Relaxed structures from a DFT study of an adlayer of acac on Ru(0001)

They can include metastable forms and reference structures, such as a clean host or a free molecule. Learned potentials proposed many of the starting structures, and made any amorphous part.

A slab (C25H35O10Ru100), relaxed in rev-vdW-DF2 with the first 50 atoms held:
170
Lattice="13.5531 0 0 -6.7765 11.7373 0 0 0 27.5" pbc="T T F"
Ru 0 1.565 6
Ru 2.711 1.565 6
Ru 5.421 1.565 6
Ru 8.132 1.565 6
Ru 10.842 1.565 6
Ru -1.355 3.912 6
Ru 1.355 3.912 6
Ru 4.066 3.912 6
Ru 6.777 3.912 6
Ru 9.487 3.912 6
Ru -2.711 6.26 6
Ru 0 6.26 6
Ru 2.711 6.26 6
Ru 5.421 6.26 6
Ru 8.132 6.26 6
Ru -4.066 8.607 6
Ru -1.355 8.607 6
Ru 1.355 8.607 6
Ru 4.066 8.607 6
Ru 6.776 8.607 6
Ru -5.421 10.955 6
Ru -2.711 10.955 6
Ru 0 10.955 6
Ru 2.711 10.955 6
Ru 5.421 10.955 6
Ru 1.355 0.782 8.138
Ru 4.066 0.782 8.138
Ru 6.777 0.782 8.138
Ru 9.487 0.782 8.138
Ru 12.198 0.782 8.138
Ru 0 3.13 8.138
Ru 2.711 3.13 8.138
Ru 5.421 3.13 8.138
Ru 8.132 3.13 8.138
Ru 10.843 3.13 8.138
Ru -1.355 5.477 8.138
Ru 1.355 5.477 8.138
Ru 4.066 5.477 8.138
Ru 6.777 5.477 8.138
Ru 9.487 5.477 8.138
Ru -2.711 7.825 8.138
Ru 0 7.825 8.138
Ru 2.711 7.825 8.138
Ru 5.421 7.825 8.138
Ru 8.132 7.825 8.138
Ru -4.066 10.172 8.138
Ru -1.355 10.172 8.138
Ru 1.355 10.172 8.138
Ru 4.066 10.172 8.138
Ru 6.777 10.172 8.138
Ru 6.768 3.905 10.245
Ru 2.714 10.949 10.222
Ru -0.002 1.562 10.299
Ru 2.709 1.562 10.288
Ru 5.417 1.554 10.286
Ru 8.118 1.572 10.273
Ru 10.853 1.572 10.276
Ru -1.344 3.915 10.26
Ru 1.337 3.909 10.265
Ru 4.071 3.91 10.256
Ru 9.492 3.919 10.276
Ru -2.7 6.268 10.271
Ru 0.001 6.258 10.265
Ru 2.709 6.268 10.27
Ru 5.417 6.272 10.278
Ru 8.107 6.265 10.26
Ru -4.07 8.607 10.302
Ru -1.356 8.608 10.278
Ru 1.367 8.61 10.284
Ru 4.064 8.598 10.28
Ru 6.781 8.606 10.295
Ru -5.426 10.959 10.287
Ru -2.721 10.956 10.282
Ru 0.015 10.961 10.283
Ru 5.424 10.961 10.3
Ru 9.502 0.846 12.339
Ru 5.421 3.123 12.341
Ru 2.703 3.162 12.303
Ru 8.138 3.163 12.331
Ru 10.835 3.163 12.296
Ru 1.364 5.468 12.294
Ru 4.054 5.463 12.307
Ru 9.459 5.533 12.298
Ru 0.025 7.841 12.302
Ru 5.42 7.835 12.312
Ru 4.058 10.143 12.324
Ru -1.341 10.152 12.308
Ru 1.358 0.805 12.352
Ru 4.066 0.765 12.354
Ru 6.815 0.753 12.374
Ru 12.135 0.801 12.379
Ru -0.033 3.165 12.371
Ru 6.733 5.449 12.433
Ru -1.385 5.499 12.431
Ru -2.651 7.821 12.371
Ru 2.736 7.794 12.396
Ru 8.138 7.76 12.366
Ru 6.756 10.14 12.393
Ru -4.056 10.163 12.381
Ru 1.353 10.194 12.366
O 2.787 4.599 14.001
O 8.708 6.486 14.138
C 2.694 11.284 14.118
H 6.151 9.963 14.161
H 8.436 3.941 14.275
C 7.409 4.426 14.253
H 3.381 10.409 14.327
O 7.151 0.295 14.353
O 1.369 0.633 14.389
C 10.168 0.833 14.416
O 11.518 0.827 14.363
O 5.454 3.103 14.444
C 7.499 5.885 14.391
C -1.376 6.44 14.416
O -2.231 7.479 14.383
C 1.252 10.996 14.416
C -5.349 11.055 14.408
O 4.188 0.52 14.459
O -0.21 3.358 14.483
C -1.921 5.044 14.478
O 3.049 7.526 14.496
C -4.054 10.366 14.559
H 0.44 7.592 14.686
H 10.591 5.063 14.828
C 6.965 10.351 14.902
C 6.419 3.655 15.026
H -4.113 9.384 15.042
C -2.971 11.211 15.045
C -1.101 3.998 15.101
C -0.092 6.741 15.149
H 6.435 7.622 15.071
H 0.592 5.883 15.17
C 2.873 4.568 15.315
H 9.93 2.755 15.37
C 6.647 6.597 15.407
H 8.495 1.678 15.479
C 9.591 1.717 15.495
H 5.686 6.083 15.546
H 1.659 9.194 15.52
H 7.216 9.465 15.496
H -0.06 9.666 15.488
C 0.969 10.042 15.549
H 6.366 11.084 15.466
H 3.473 2.543 15.594
H 1.73 2.794 15.608
C 3.282 7.058 15.651
C 2.685 3.228 15.946
C 3.14 5.704 16.07
H -0.332 7.04 16.19
H 4.174 8.935 16.219
H 7.175 6.647 16.38
H -2.154 9.803 16.437
C -2.361 10.883 16.376
H 9.951 1.361 16.48
C 6.537 3.478 16.512
H 1.092 10.571 16.516
H -1.445 11.463 16.532
C -1.249 3.707 16.569
C 3.739 8.051 16.706
H 6.438 2.409 16.757
H -1.11 2.634 16.757
H 7.488 3.867 16.897
H 2.704 3.289 17.043
H -2.217 4.047 16.958
H 5.707 4.009 17.009
H -0.457 4.257 17.11
H 3.263 5.536 17.142
H -3.094 11.116 17.169
H 2.882 8.385 17.314
H 4.477 7.604 17.388

A slab (C25H35O10Ru100), relaxed in rev-vdW-DF2 with the first 50 atoms held:
170
Lattice="13.5531 0 0 -6.7765 11.7373 0 0 0 27.5" pbc="T T F"
Ru 0 1.565 6
Ru 2.711 1.565 6
Ru 5.421 1.565 6
Ru 8.132 1.565 6
Ru 10.842 1.565 6
Ru -1.355 3.912 6
Ru 1.355 3.912 6
Ru 4.066 3.912 6
Ru 6.777 3.912 6
Ru 9.487 3.912 6
Ru -2.711 6.26 6
Ru 0 6.26 6
Ru 2.711 6.26 6
Ru 5.421 6.26 6
Ru 8.132 6.26 6
Ru -4.066 8.607 6
Ru -1.355 8.607 6
Ru 1.355 8.607 6
Ru 4.066 8.607 6
Ru 6.776 8.607 6
Ru -5.421 10.955 6
Ru -2.711 10.955 6
Ru 0 10.955 6
Ru 2.711 10.955 6
Ru 5.421 10.955 6
Ru 1.355 0.782 8.138
Ru 4.066 0.782 8.138
Ru 6.777 0.782 8.138
Ru 9.487 0.782 8.138
Ru 12.198 0.782 8.138
Ru 0 3.13 8.138
Ru 2.711 3.13 8.138
Ru 5.421 3.13 8.138
Ru 8.132 3.13 8.138
Ru 10.843 3.13 8.138
Ru -1.355 5.477 8.138
Ru 1.355 5.477 8.138
Ru 4.066 5.477 8.138
Ru 6.777 5.477 8.138
Ru 9.487 5.477 8.138
Ru -2.711 7.825 8.138
Ru 0 7.825 8.138
Ru 2.711 7.825 8.138
Ru 5.421 7.825 8.138
Ru 8.132 7.825 8.138
Ru -4.066 10.172 8.138
Ru -1.355 10.172 8.138
Ru 1.355 10.172 8.138
Ru 4.066 10.172 8.138
Ru 6.777 10.172 8.138
Ru 8.11 1.562 10.246
Ru 5.406 6.277 10.248
Ru 8.126 6.256 10.243
Ru 2.715 10.948 10.243
Ru 0.003 1.565 10.304
Ru 2.705 1.562 10.288
Ru 5.418 1.563 10.293
Ru 10.853 1.577 10.251
Ru -1.35 3.908 10.274
Ru 1.338 3.904 10.27
Ru 4.063 3.905 10.263
Ru 6.775 3.901 10.256
Ru 9.489 3.899 10.27
Ru -2.709 6.269 10.28
Ru 0.005 6.268 10.273
Ru 2.702 6.269 10.272
Ru -4.067 8.61 10.312
Ru -1.356 8.609 10.279
Ru 1.366 8.616 10.296
Ru 4.053 8.603 10.281
Ru 6.783 8.593 10.286
Ru -5.42 10.959 10.283
Ru -2.716 10.95 10.29
Ru 0.005 10.96 10.28
Ru 5.426 10.954 10.269
Ru 9.505 0.818 12.301
Ru 10.808 3.113 12.3
Ru 2.69 3.162 12.314
Ru -1.333 5.489 12.332
Ru 1.36 5.482 12.31
Ru 4.066 5.471 12.302
Ru 6.745 5.48 12.295
Ru 9.459 5.486 12.312
Ru 0.015 7.837 12.309
Ru 5.422 7.824 12.306
Ru -1.338 10.148 12.311
Ru 6.787 10.107 12.344
Ru 4.127 10.201 12.319
Ru 12.142 0.745 12.356
Ru 1.351 0.787 12.358
Ru 4.069 0.781 12.354
Ru 6.798 0.755 12.376
Ru -0.068 3.15 12.392
Ru 5.439 3.152 12.351
Ru 8.143 3.178 12.406
Ru 8.136 7.732 12.374
Ru -2.655 7.8 12.391
Ru 2.728 7.797 12.392
Ru -4.05 10.169 12.43
Ru 1.371 10.179 12.418
H -2.303 5.004 13.866
O 2.706 4.636 13.977
O 8.631 6.311 14.096
O 4.45 11.412 14.075
C 9.922 0.186 14.301
C 7.458 5.559 14.271
H 6.24 10.008 14.273
O 6.918 0.327 14.386
O 1.299 0.486 14.377
O 5.565 3.194 14.437
C 7.791 4.06 14.449
C 2.198 10.788 14.438
C -5.246 10.914 14.393
O 4.135 0.7 14.461
O -0.285 3.36 14.484
O -2.414 7.574 14.498
O 2.869 7.561 14.495
C 0.782 10.89 14.533
C -1.435 5.422 14.574
C -3.877 10.403 14.591
H 2.635 9.862 14.827
H -0.988 9.686 14.924
C 7.171 10.071 14.921
C 6.681 3.322 15.028
H 8.713 3.961 15.047
H 6.316 7.218 15.053
H -3.824 9.438 15.106
C -3.006 11.444 15.128
H 10.658 2.024 15.16
C -0.747 4.319 15.189
C -1.837 6.659 15.175
H 7.489 9.053 15.17
C 2.75 4.601 15.293
C 6.574 6.185 15.337
H 0.556 8.866 15.27
C 0.034 9.834 15.315
C 9.936 1.226 15.399
H 8.941 1.663 15.516
H 1.843 2.676 15.477
H 5.634 5.629 15.457
H 3.603 2.689 15.584
C 3.023 7.1 15.666
H 6.758 10.591 15.805
C 2.696 3.237 15.892
C 2.896 5.744 16.072
H 6.851 1.648 16.309
H 7.107 6.21 16.31
H 10.239 0.755 16.357
C 6.753 2.741 16.412
H 4.218 8.739 16.363
H -0.049 10.15 16.374
C -1.579 7.019 16.619
C -2.697 11.438 16.599
C -0.572 4.131 16.677
C 3.386 8.117 16.731
H 4.967 0.307 16.813
H -1.899 8.053 16.785
H 5.804 2.944 16.932
H -0.229 3.105 16.854
H -0.51 6.931 16.868
H 2.537 8.795 16.915
H 7.595 3.136 16.992
H 2.634 3.271 16.988
H -2.569 10.415 16.979
H 3.212 0.141 17.124
H 0.181 4.827 17.078
H 2.99 5.564 17.144
H -1.512 4.301 17.219
H -2.136 6.36 17.3
H 3.675 7.647 17.68

A slab (C25H35O10Ru100), relaxed in rev-vdW-DF2 with the first 50 atoms held:
170
Lattice="13.5531 0 0 -6.7765 11.7373 0 0 0 27.5" pbc="T T F"
Ru 0 1.565 6
Ru 2.711 1.565 6
Ru 5.421 1.565 6
Ru 8.132 1.565 6
Ru 10.842 1.565 6
Ru -1.355 3.912 6
Ru 1.355 3.912 6
Ru 4.066 3.912 6
Ru 6.777 3.912 6
Ru 9.487 3.912 6
Ru -2.711 6.26 6
Ru 0 6.26 6
Ru 2.711 6.26 6
Ru 5.421 6.26 6
Ru 8.132 6.26 6
Ru -4.066 8.607 6
Ru -1.355 8.607 6
Ru 1.355 8.607 6
Ru 4.066 8.607 6
Ru 6.776 8.607 6
Ru -5.421 10.955 6
Ru -2.711 10.955 6
Ru 0 10.955 6
Ru 2.711 10.955 6
Ru 5.421 10.955 6
Ru 1.355 0.782 8.138
Ru 4.066 0.782 8.138
Ru 6.777 0.782 8.138
Ru 9.487 0.782 8.138
Ru 12.198 0.782 8.138
Ru 0 3.13 8.138
Ru 2.711 3.13 8.138
Ru 5.421 3.13 8.138
Ru 8.132 3.13 8.138
Ru 10.843 3.13 8.138
Ru -1.355 5.477 8.138
Ru 1.355 5.477 8.138
Ru 4.066 5.477 8.138
Ru 6.777 5.477 8.138
Ru 9.487 5.477 8.138
Ru -2.711 7.825 8.138
Ru 0 7.825 8.138
Ru 2.711 7.825 8.138
Ru 5.421 7.825 8.138
Ru 8.132 7.825 8.138
Ru -4.066 10.172 8.138
Ru -1.355 10.172 8.138
Ru 1.355 10.172 8.138
Ru 4.066 10.172 8.138
Ru 6.777 10.172 8.138
Ru 6.768 3.905 10.245
Ru 2.714 10.949 10.222
Ru -0.002 1.562 10.299
Ru 2.709 1.563 10.288
Ru 5.417 1.554 10.286
Ru 8.118 1.572 10.273
Ru 10.853 1.572 10.276
Ru -1.344 3.915 10.26
Ru 1.337 3.909 10.265
Ru 4.072 3.91 10.256
Ru 9.492 3.919 10.276
Ru -2.7 6.268 10.271
Ru 0.001 6.258 10.265
Ru 2.709 6.268 10.27
Ru 5.417 6.272 10.278
Ru 8.107 6.265 10.26
Ru -4.069 8.607 10.302
Ru -1.356 8.608 10.278
Ru 1.367 8.61 10.284
Ru 4.064 8.598 10.28
Ru 6.781 8.606 10.295
Ru -5.426 10.959 10.287
Ru -2.721 10.956 10.282
Ru 0.015 10.961 10.283
Ru 5.424 10.961 10.301
Ru 9.501 0.846 12.339
Ru 5.421 3.123 12.341
Ru 2.703 3.162 12.303
Ru 8.138 3.163 12.331
Ru 10.835 3.163 12.296
Ru 1.365 5.468 12.294
Ru 4.054 5.463 12.307
Ru 9.459 5.533 12.298
Ru 0.025 7.841 12.302
Ru 5.42 7.835 12.311
Ru 4.058 10.143 12.324
Ru -1.341 10.152 12.308
Ru 1.358 0.805 12.352
Ru 4.066 0.765 12.354
Ru 6.814 0.753 12.374
Ru 12.135 0.8 12.379
Ru -0.033 3.165 12.371
Ru 6.733 5.449 12.434
Ru -1.385 5.499 12.431
Ru -2.651 7.821 12.371
Ru 2.736 7.794 12.396
Ru 8.139 7.76 12.366
Ru 6.756 10.14 12.393
Ru -4.056 10.163 12.381
Ru 1.353 10.194 12.366
O 2.788 4.601 14
O 8.709 6.487 14.137
C 2.691 11.282 14.119
H 6.162 9.94 14.161
H 8.436 3.942 14.275
C 7.408 4.427 14.253
H 3.378 10.408 14.329
O 7.149 0.295 14.353
O 1.37 0.633 14.389
C 10.165 0.833 14.415
O 11.516 0.826 14.363
O 5.455 3.104 14.445
C 7.5 5.886 14.391
C -1.376 6.438 14.416
O -2.23 7.478 14.383
C 1.249 10.995 14.416
C -5.349 11.055 14.408
O 4.188 0.522 14.458
O -0.211 3.357 14.483
C -1.922 5.042 14.477
O 3.049 7.529 14.496
C -4.053 10.367 14.558
H 0.44 7.588 14.69
H 10.589 5.062 14.828
C 6.965 10.352 14.902
C 6.419 3.656 15.026
H -4.112 9.385 15.043
C -2.973 11.214 15.046
C -1.104 3.996 15.1
H 6.441 7.625 15.072
H 0.591 5.879 15.172
C -0.093 6.737 15.151
C 2.875 4.571 15.314
H 9.926 2.755 15.369
C 6.648 6.6 15.407
H 6.356 11.089 15.449
H 8.491 1.677 15.478
C 9.587 1.716 15.494
H 5.685 6.089 15.543
H 1.653 9.193 15.52
H 7.218 9.476 15.511
H -0.066 9.667 15.486
C 0.963 10.042 15.549
H 3.472 2.545 15.593
H 1.73 2.798 15.61
C 3.284 7.061 15.651
C 2.685 3.231 15.946
C 3.142 5.707 16.069
H -0.334 7.035 16.192
H 4.181 8.935 16.218
H 7.175 6.646 16.381
H -2.161 9.813 16.448
C -2.366 10.892 16.381
H 9.948 1.361 16.479
C 6.536 3.482 16.513
H 1.086 10.57 16.516
H -1.45 11.472 16.535
C -1.253 3.703 16.567
C 3.741 8.054 16.705
H 6.425 2.416 16.761
H -1.12 2.628 16.753
H 7.492 3.861 16.895
H 2.706 3.292 17.043
H -2.221 4.046 16.957
H 5.713 4.025 17.009
H -0.459 4.247 17.11
H 3.266 5.539 17.141
H -3.101 11.132 17.169
H 2.883 8.393 17.309
H 4.474 7.606 17.391

A slab (C25H35O10Ru100), relaxed in rev-vdW-DF2 with the first 50 atoms held:
170
Lattice="13.5531 0 0 -6.7765 11.7373 0 0 0 27.5" pbc="T T F"
Ru 0 1.565 6
Ru 2.711 1.565 6
Ru 5.421 1.565 6
Ru 8.132 1.565 6
Ru 10.842 1.565 6
Ru -1.355 3.912 6
Ru 1.355 3.912 6
Ru 4.066 3.912 6
Ru 6.777 3.912 6
Ru 9.487 3.912 6
Ru -2.711 6.26 6
Ru 0 6.26 6
Ru 2.711 6.26 6
Ru 5.421 6.26 6
Ru 8.132 6.26 6
Ru -4.066 8.607 6
Ru -1.355 8.607 6
Ru 1.355 8.607 6
Ru 4.066 8.607 6
Ru 6.776 8.607 6
Ru -5.421 10.955 6
Ru -2.711 10.955 6
Ru 0 10.955 6
Ru 2.711 10.955 6
Ru 5.421 10.955 6
Ru 1.355 0.782 8.138
Ru 4.066 0.782 8.138
Ru 6.777 0.782 8.138
Ru 9.487 0.782 8.138
Ru 12.198 0.782 8.138
Ru 0 3.13 8.138
Ru 2.711 3.13 8.138
Ru 5.421 3.13 8.138
Ru 8.132 3.13 8.138
Ru 10.843 3.13 8.138
Ru -1.355 5.477 8.138
Ru 1.355 5.477 8.138
Ru 4.066 5.477 8.138
Ru 6.777 5.477 8.138
Ru 9.487 5.477 8.138
Ru -2.711 7.825 8.138
Ru 0 7.825 8.138
Ru 2.711 7.825 8.138
Ru 5.421 7.825 8.138
Ru 8.132 7.825 8.138
Ru -4.066 10.172 8.138
Ru -1.355 10.172 8.138
Ru 1.355 10.172 8.138
Ru 4.066 10.172 8.138
Ru 6.777 10.172 8.138
Ru 5.403 6.278 10.245
Ru 8.12 6.26 10.24
Ru 0.011 1.573 10.296
Ru 2.715 1.558 10.29
Ru 5.422 1.559 10.283
Ru 8.134 1.551 10.28
Ru 10.838 1.555 10.291
Ru -1.352 3.911 10.282
Ru 1.342 3.898 10.268
Ru 4.07 3.902 10.261
Ru 6.78 3.898 10.257
Ru 9.492 3.893 10.267
Ru -2.702 6.272 10.255
Ru -0.005 6.264 10.254
Ru 2.706 6.276 10.268
Ru -4.066 8.612 10.309
Ru -1.354 8.602 10.268
Ru 1.364 8.602 10.293
Ru 4.057 8.615 10.283
Ru 6.781 8.601 10.29
Ru -5.422 10.953 10.289
Ru -2.721 10.952 10.272
Ru -0.001 10.958 10.275
Ru 2.715 10.953 10.27
Ru 5.417 10.955 10.286
Ru 6.776 0.763 12.307
Ru 12.213 0.795 12.341
Ru 5.444 3.14 12.345
Ru 10.818 3.124 12.308
Ru 2.716 3.163 12.316
Ru 1.347 5.494 12.275
Ru 4.056 5.458 12.293
Ru 6.747 5.48 12.287
Ru 9.455 5.504 12.27
Ru 5.429 7.825 12.305
Ru 0 7.851 12.311
Ru -1.326 10.155 12.298
Ru 1.305 10.158 12.329
Ru 1.383 0.792 12.357
Ru 4.103 0.764 12.368
Ru -0.02 3.177 12.39
Ru 8.12 3.171 12.405
Ru -1.368 5.459 12.417
Ru 8.127 7.741 12.367
Ru -2.653 7.812 12.378
Ru 2.728 7.79 12.385
Ru 6.77 10.121 12.357
Ru -4.048 10.155 12.4
Ru 4.071 10.181 12.355
Ru 9.469 0.799 12.487
O 2.937 4.551 14.001
O 8.637 6.267 14.075
H 6.2 10.302 14.228
C 7.465 5.503 14.269
O 1.498 0.575 14.391
O 12.246 1.02 14.44
O 5.565 3.185 14.421
O -0.209 3.728 14.396
C -2.162 5.172 14.405
O 3.037 7.397 14.445
O 3.846 10.46 14.368
C -5.197 11.001 14.437
C 2.84 11.344 14.408
O 4.393 0.418 14.488
C 7.808 4.027 14.486
C -0.697 4.982 14.455
O -2.626 7.523 14.516
C 9.883 1.046 14.624
H 10.837 4.251 14.649
H 1.223 9.866 14.562
C -3.925 10.314 14.602
H 1.137 6.051 14.877
C 7.124 10.257 14.899
C 6.727 3.202 14.958
H -3.992 9.313 15.034
C -2.736 11.041 14.981
C 11.217 1.374 15.07
H 8.722 3.901 15.092
C -2.703 6.384 15.051
H 6.358 7.171 15.082
C 1.585 10.8 15.059
H 0.771 11.534 15.069
H 9.083 1.564 15.154
H 7.33 9.214 15.161
C 3.03 4.511 15.31
C 0.122 5.956 15.271
H -0.323 6.961 15.278
C 6.618 6.134 15.354
H 3.447 2.427 15.498
H 5.684 5.579 15.499
C 3.347 7.002 15.61
H 1.745 2.873 15.67
H -1.535 9.447 15.732
H 6.714 10.806 15.767
C 2.773 3.181 15.931
C 3.297 5.652 16.059
H 4.154 8.93 16.083
C -1.892 10.434 16.071
H 1.83 10.495 16.096
H 6.29 1.472 16.158
C 6.826 2.426 16.245
H 0.197 5.58 16.311
H 7.175 6.153 16.314
H -1.036 11.073 16.312
C 11.42 2.021 16.415
H -1.16 2.526 16.438
C -3.154 6.303 16.482
H 7.859 2.272 16.583
H 10.61 2.73 16.645
C 3.736 8.065 16.615
H 9.85 5.369 16.668
H -3.787 7.162 16.736
H 6.307 3.023 17.018
H 2.887 3.211 17.024
H -2.498 10.264 16.976
H 3.45 5.499 17.129
H -2.265 6.302 17.139
H 11.396 1.236 17.191
H 2.835 8.407 17.153
H 4.444 7.677 17.361

A slab (C30H42O12Ru100), relaxed in rev-vdW-DF2 with the first 50 atoms held:
184
Lattice="13.5531 0 0 -6.7765 11.7373 0 0 0 27.5" pbc="T T F"
Ru 0 1.565 6
Ru 2.711 1.565 6
Ru 5.421 1.565 6
Ru 8.132 1.565 6
Ru 10.842 1.565 6
Ru -1.355 3.912 6
Ru 1.355 3.912 6
Ru 4.066 3.912 6
Ru 6.777 3.912 6
Ru 9.487 3.912 6
Ru -2.711 6.26 6
Ru 0 6.26 6
Ru 2.711 6.26 6
Ru 5.421 6.26 6
Ru 8.132 6.26 6
Ru -4.066 8.607 6
Ru -1.355 8.607 6
Ru 1.355 8.607 6
Ru 4.066 8.607 6
Ru 6.776 8.607 6
Ru -5.421 10.955 6
Ru -2.711 10.955 6
Ru 0 10.955 6
Ru 2.711 10.955 6
Ru 5.421 10.955 6
Ru 1.355 0.782 8.138
Ru 4.066 0.782 8.138
Ru 6.777 0.782 8.138
Ru 9.487 0.782 8.138
Ru 12.198 0.782 8.138
Ru 0 3.13 8.138
Ru 2.711 3.13 8.138
Ru 5.421 3.13 8.138
Ru 8.132 3.13 8.138
Ru 10.843 3.13 8.138
Ru -1.355 5.477 8.138
Ru 1.355 5.477 8.138
Ru 4.066 5.477 8.138
Ru 6.777 5.477 8.138
Ru 9.487 5.477 8.138
Ru -2.711 7.825 8.138
Ru 0 7.825 8.138
Ru 2.711 7.825 8.138
Ru 5.421 7.825 8.138
Ru 8.132 7.825 8.138
Ru -4.066 10.172 8.138
Ru -1.355 10.172 8.138
Ru 1.355 10.172 8.138
Ru 4.066 10.172 8.138
Ru 6.777 10.172 8.138
Ru 6.779 3.925 10.249
Ru 0.003 10.947 10.242
Ru 0.001 1.568 10.263
Ru 2.719 1.564 10.258
Ru 5.423 1.576 10.271
Ru 8.136 1.576 10.274
Ru 10.843 1.562 10.292
Ru -1.363 3.918 10.274
Ru 1.342 3.91 10.269
Ru 4.062 3.913 10.256
Ru 9.486 3.908 10.278
Ru -2.716 6.262 10.277
Ru -0.003 6.253 10.29
Ru 2.696 6.254 10.252
Ru 5.432 6.251 10.28
Ru 8.123 6.268 10.301
Ru -4.077 8.612 10.3
Ru -1.359 8.601 10.279
Ru 1.362 8.602 10.285
Ru 4.049 8.607 10.263
Ru 6.791 8.603 10.271
Ru -2.713 10.949 10.298
Ru -5.408 10.963 10.272
Ru 2.733 10.96 10.295
Ru 5.411 10.966 10.285
Ru 6.792 0.744 12.277
Ru 1.363 0.823 12.319
Ru 4.091 0.8 12.33
Ru -0.027 3.15 12.311
Ru 2.717 3.147 12.283
Ru 8.133 3.133 12.299
Ru 10.822 3.138 12.313
Ru 9.465 5.429 12.35
Ru 4.048 5.489 12.318
Ru -2.728 7.838 12.332
Ru 0.01 7.821 12.347
Ru 5.419 7.876 12.296
Ru 4.093 10.113 12.345
Ru -1.302 10.181 12.314
Ru 1.355 10.176 12.3
Ru 6.798 10.199 12.307
Ru 9.486 0.799 12.381
Ru 12.203 0.83 12.433
Ru 5.404 3.1 12.403
Ru 1.365 5.431 12.379
Ru 6.757 5.427 12.383
Ru -1.372 5.468 12.441
Ru 2.697 7.793 12.432
Ru 8.111 7.838 12.384
Ru -4.053 10.172 12.386
O 0.043 10.92 14.013
O 4.712 8.805 14.098
H 4.433 6.317 14.214
C 3.392 6.789 14.249
O 1.079 1.07 14.321
O 4.478 1.067 14.332
C 6.252 2.741 14.331
H 8.848 5.497 14.324
O -2.82 7.617 14.35
C -0.193 1.45 14.417
C 4.787 2.373 14.372
C -2.621 6.303 14.36
O 7.87 7.727 14.435
C 3.501 8.24 14.39
O 6.762 10.237 14.397
O -4.008 10.339 14.419
C 12.263 0.468 14.547
O 9.252 0.881 14.503
O 0.002 7.829 14.472
H 6.84 1.86 14.63
O 6.642 5.085 14.565
O 1.524 5.375 14.55
C -1.259 5.808 14.57
H 2.809 3.016 14.948
H 0.235 3.542 14.869
C 9.807 5.463 14.916
H 11.387 0.877 15.048
C 5.948 10.931 15.041
C 6.63 3.933 15.077
H 10.104 4.42 15.073
C 2.474 6.01 15.081
C -0.471 6.89 15.148
C -0.379 2.706 15.239
H 4.109 4.228 15.232
H -1.229 4.899 15.169
H 2.774 10.083 15.153
H -1.438 2.994 15.283
C 3.858 3.163 15.258
C 0 10.997 15.321
H 1.667 8.721 15.428
C 2.721 9.017 15.411
H -1.526 9.486 15.385
C -4.336 10.226 15.636
C 8.785 0.782 15.679
C 7.921 8.058 15.662
H 9.501 5.934 15.87
H 3.19 0.478 16.006
C -1.145 10.32 15.989
C 7.668 0.011 16.086
H 6.062 7.078 16.112
H -1.946 11.064 16.059
H -0.026 2.473 16.265
H 3.944 2.797 16.301
C -4.911 9.101 16.256
H 9.754 2.571 16.378
H 3.157 8.885 16.42
C 5.59 10.535 16.448
C -4.185 11.455 16.518
C 6.903 3.779 16.554
C 2.697 5.917 16.564
C -0.441 6.982 16.649
C 7.035 7.25 16.596
H 5.699 9.456 16.588
H 1.592 0.149 16.692
H 4.562 10.841 16.679
C 9.522 1.563 16.755
H 7.905 4.15 16.818
H 3.772 5.845 16.789
H 7.479 6.265 16.779
H 6.814 2.73 16.86
H 10.484 1.08 16.988
H 2.168 5.051 16.985
H -1.454 7.279 16.976
H 0.269 7.74 17.001
H -0.888 9.986 17.004
H 6.173 4.379 17.122
H -0.221 6.003 17.099
H 2.338 6.832 17.061
H 7.463 0.011 17.159
H 6.262 11.057 17.151
H -5.052 9.204 17.334
H -3.757 11.192 17.498
H 6.897 7.752 17.564
H 8.947 1.644 17.686
